Relaxed structures: Ibam Ba2ZnAs2(010) on P21/c HfO2(11-1)

2 cells of Ba2ZnAs2(010) on 2 of HfO2(11-1), with [100] along [101]; the film is strained by −0.1% and −3.0% in the plane and +1.2% along its normal. The learned potential PET-MAD placed the film on the substrate, for up to three pairs of terminations. DFT then relaxed up to 6 Å on each side of the interface, with the rest of the substrate held and the rest of the film rigid, and the same atoms of each slab alone.

The interface (32 As, 32 Ba, 48 Hf, 96 O and 16 Zn atoms), relaxed in r2SCAN+rVV10:
224
Lattice="6.7011 0 0 -0.268 13.0119 0 0 0 57.6" pbc="T T F"
O 4.355 2.137 6.536
O 0.871 8.643 6.536
O 1.393 1.304 6.982
O 4.61 7.81 6.982
O 6.086 4.485 7.081
O 2.601 10.991 7.081
Hf 6.097 2.254 7.431
Hf 2.613 8.76 7.431
O 5.948 0.157 7.486
O 2.463 6.662 7.486
O 3.078 4.288 7.644
O 6.294 10.794 7.644
Hf 4.458 5.872 7.705
Hf 0.974 12.378 7.705
Hf 2.988 2.244 7.967
Hf 1.156 5.16 7.992
Hf 6.205 8.75 7.967
Hf 4.373 11.666 7.992
O 3.2 0.106 8.49
O 6.416 6.612 8.49
O 1.008 3.191 8.694
O 4.224 9.697 8.694
O 4.912 2.402 9.026
O 1.428 8.909 9.026
O 4.22 6.134 9.667
O 0.735 12.64 9.667
O 1.455 5.437 10.049
O 4.672 11.943 10.049
O 2.738 2.02 10.267
O 5.955 8.526 10.267
Hf 6.169 6.36 10.591
Hf 2.684 12.866 10.591
O 5.993 4.32 10.746
O 2.509 10.826 10.746
Hf 1.229 3.392 10.83
Hf 4.445 9.898 10.83
Hf 4.686 2.76 11.019
Hf 1.202 9.266 11.019
O 6.627 1.845 11.133
O 3.143 8.351 11.133
Hf 2.943 6.339 11.297
Hf 6.16 12.845 11.297
O 3.189 4.167 11.595
O 6.406 10.673 11.595
O 4.451 0.744 11.804
O 0.967 7.249 11.804
O 4.879 6.458 12.174
O 1.394 12.964 12.174
O 1.018 3.814 12.844
O 4.235 10.32 12.844
O 4.93 3.023 13.214
O 1.446 9.529 13.214
O 2.709 6.116 13.423
O 5.926 12.622 13.423
Hf 2.956 3.932 13.732
Hf 6.173 10.438 13.732
O 2.761 1.908 13.873
O 5.977 8.414 13.873
Hf 4.698 1.02 13.992
Hf 1.214 7.525 13.992
Hf 1.467 0.35 14.164
Hf 4.683 6.856 14.164
O -0.08 5.967 14.283
O 3.136 12.473 14.283
Hf 6.426 3.943 14.424
Hf 2.941 10.449 14.424
O -0.029 1.759 14.733
O 3.188 8.265 14.733
O 4.452 4.853 14.942
O 0.967 11.358 14.942
O 1.662 4.062 15.313
O 4.879 10.568 15.313
O 4.503 1.417 15.982
O 1.018 7.923 15.982
O 1.714 0.626 16.352
O 4.93 7.132 16.352
O 6.194 3.72 16.561
O 2.709 10.225 16.561
Hf 6.441 1.535 16.871
Hf 2.956 8.041 16.871
O 2.761 6.017 17.011
O 5.977 12.523 17.011
Hf 4.698 5.129 17.131
Hf 1.214 11.635 17.131
Hf 1.467 4.459 17.302
Hf 4.683 10.965 17.302
O 3.404 3.57 17.422
O -0.08 10.076 17.422
Hf 3.209 1.546 17.562
Hf 6.426 8.052 17.562
O -0.029 5.868 17.872
O 3.188 12.374 17.872
O 1.235 2.456 18.08
O 4.452 8.962 18.08
O 5.147 1.665 18.451
O 1.662 8.171 18.451
O 4.503 5.526 19.12
O 1.018 12.032 19.12
O 1.72 4.747 19.491
O 4.918 11.24 19.483
O 2.974 1.325 19.691
O 6.193 7.815 19.715
Hf 6.433 5.638 20.011
Hf 2.974 12.154 19.984
O 6.23 3.627 20.141
O 2.753 10.132 20.136
Hf 1.486 2.732 20.233
Hf 4.681 9.226 20.3
Hf 1.466 8.599 20.449
Hf 4.938 2.05 20.47
O 0.195 1.19 20.567
O 3.39 7.65 20.557
Hf 3.235 5.622 20.715
Hf 6.383 12.174 20.689
O 3.461 3.451 21.047
O -0.057 9.986 20.986
O 4.703 0.058 21.222
O 1.238 6.537 21.242
O 1.664 12.335 21.547
O 5.187 5.806 21.671
O 1.286 3.28 22.188
O 4.442 9.568 22.282
O 5.161 2.261 22.642
O 1.697 8.835 22.603
O 2.99 5.416 22.837
O 6.161 11.915 22.788
Hf 6.416 9.755 23.154
Hf 3.213 3.258 23.282
Hf 1.493 6.836 23.266
O 6.28 7.709 23.462
Hf 1.483 12.606 23.458
Hf 5.076 0.344 23.578
O 3.108 1.207 23.651
Hf 0.054 3.225 23.706
Hf 4.915 6.176 23.667
O 3.439 11.816 23.735
O 0.371 1.089 23.924
O 0.235 5.375 23.98
Hf 3.275 9.799 24.018
O 4.799 4.185 24.285
O 3.208 7.512 24.307
O 1.212 10.717 24.288
O 1.784 3.284 24.721
O 5.157 9.873 24.684
As 5.5 0.835 26.519
Ba 2.21 1.348 26.482
Ba 6.351 10.612 26.756
Ba 6.279 4.274 26.883
Ba 2.353 7.254 26.958
As 2.893 10.408 27.115
As 5.697 7.297 27.326
As 2.964 4.223 27.512
Zn 3.995 12.362 28.251
Zn 4.23 2.524 28.746
Zn 4.334 9.01 28.654
Zn 4.358 5.747 28.907
As 2.963 0.788 29.955
As 5.593 10.722 30.028
As 5.728 3.996 30.188
As 3.018 7.399 30.269
Ba 6.355 0.796 30.547
Ba 2.255 10.636 30.488
Ba 6.384 7.464 30.609
Ba 2.254 4.105 30.685
Ba 3.104 0.857 33.565
Ba 5.66 4.087 33.562
Ba 2.97 7.363 33.565
Ba 5.526 10.593 33.562
As 6.425 0.813 34.004
As 2.336 4.129 34.001
As 6.291 7.319 34.004
As 2.202 10.634 34.001
Zn 1.032 2.473 35.453
Zn 0.967 5.724 35.485
Zn 0.898 8.979 35.453
Zn 0.833 12.23 35.485
As 2.408 0.875 36.932
As 6.36 4.067 36.934
As 2.274 7.381 36.932
As 6.226 10.573 36.934
Ba 5.728 0.836 37.372
Ba 3.04 4.108 37.374
Ba 5.594 7.342 37.372
Ba 2.906 10.614 37.374
Ba 2.376 0.834 40.363
Ba 6.388 4.11 40.366
Ba 2.242 7.34 40.363
Ba 6.254 10.616 40.366
As 5.753 0.876 40.802
As 3.007 4.066 40.805
As 5.619 7.382 40.802
As 2.873 10.572 40.805
Zn 4.385 2.471 42.286
Zn 4.315 5.726 42.254
Zn 4.25 8.977 42.286
Zn 4.181 12.232 42.254
As 3.077 0.815 43.735
As 5.692 4.128 43.733
As 2.943 7.32 43.735
As 5.558 10.634 43.733
Ba 6.457 0.855 44.175
Ba 2.311 4.089 44.173
Ba 6.323 7.361 44.175
Ba 2.176 10.595 44.173
Ba 3.109 0.855 47.117
Ba 5.651 4.089 47.112
Ba 2.975 7.361 47.117
Ba 5.517 10.595 47.112
As 6.401 0.822 47.596
As 2.356 4.116 47.593
As 6.266 7.328 47.596
As 2.222 10.622 47.593
Zn 1.028 2.472 48.985
Zn 0.965 5.726 49.014
Zn 0.894 8.978 48.985
Zn 0.831 12.232 49.014
As 6.325 4.077 50.449
As 6.191 10.583 50.449
As 2.434 0.862 50.45
As 2.3 7.368 50.45
Ba 5.824 0.84 50.931
Ba 2.938 4.102 50.929
Ba 5.69 7.346 50.931
Ba 2.804 10.608 50.929

The strained slab of Ibam Ba2ZnAs2(010) alone (32 As, 32 Ba and 16 Zn atoms), relaxed in r2SCAN+rVV10:
80
Lattice="6.7011 0 0 -0.268 13.0119 0 0 0 38.4" pbc="T T F"
Ba 2.426 0.791 7.153
Ba 6.266 4.058 7.155
Ba 2.293 7.298 7.153
Ba 6.131 10.563 7.154
As 5.78 0.819 7.611
As 2.911 4.032 7.612
As 5.645 7.325 7.611
As 2.778 10.538 7.612
Zn 4.279 5.679 9.035
Zn 4.146 12.185 9.035
Zn 4.344 2.425 9.065
Zn 4.21 8.931 9.066
As 3.018 0.78 10.477
As 5.676 4.074 10.476
As 2.884 7.286 10.477
As 5.542 10.58 10.476
Ba 6.428 0.81 10.919
Ba 2.267 4.048 10.922
Ba 6.293 7.316 10.919
Ba 2.134 10.554 10.922
Ba 3.079 0.827 13.904
Ba 5.635 4.058 13.902
Ba 2.945 7.333 13.904
Ba 5.501 10.564 13.902
As 6.4 0.783 14.344
As 2.311 4.099 14.34
As 6.266 7.289 14.344
As 2.177 10.605 14.34
Zn 1.006 2.443 15.792
Zn 0.942 5.694 15.825
Zn 0.872 8.949 15.792
Zn 0.808 12.2 15.825
As 2.383 0.846 17.271
As 6.335 4.038 17.273
As 2.249 7.351 17.271
As 6.201 10.544 17.273
Ba 5.703 0.806 17.712
Ba 3.014 4.079 17.713
Ba 5.569 7.312 17.712
Ba 2.88 10.585 17.713
Ba 2.351 0.805 20.703
Ba 6.362 4.08 20.705
Ba 2.217 7.311 20.703
Ba 6.229 10.586 20.705
As 5.728 0.846 21.141
As 2.982 4.036 21.145
As 5.594 7.352 21.141
As 2.848 10.542 21.145
Zn 4.359 2.441 22.626
Zn 4.29 5.696 22.593
Zn 4.225 8.947 22.626
Zn 4.156 12.202 22.593
As 3.051 0.785 24.074
As 5.667 4.099 24.073
As 2.917 7.291 24.074
As 5.532 10.604 24.073
Ba 6.432 0.826 24.514
Ba 2.285 4.059 24.513
Ba 6.298 7.332 24.514
Ba 2.151 10.565 24.513
Ba 3.083 0.825 27.457
Ba 5.626 4.059 27.451
Ba 2.949 7.331 27.457
Ba 5.492 10.565 27.451
As 6.375 0.793 27.936
As 2.331 4.087 27.933
As 6.241 7.299 27.936
As 2.197 10.593 27.933
Zn 1.003 2.443 29.325
Zn 0.869 8.949 29.325
Zn 0.94 5.696 29.354
Zn 0.805 12.202 29.354
As 2.409 0.832 30.79
As 6.3 4.048 30.789
As 2.275 7.338 30.79
As 6.165 10.554 30.789
Ba 5.799 0.811 31.271
Ba 2.913 4.072 31.268
Ba 5.665 7.317 31.271
Ba 2.779 10.578 31.268
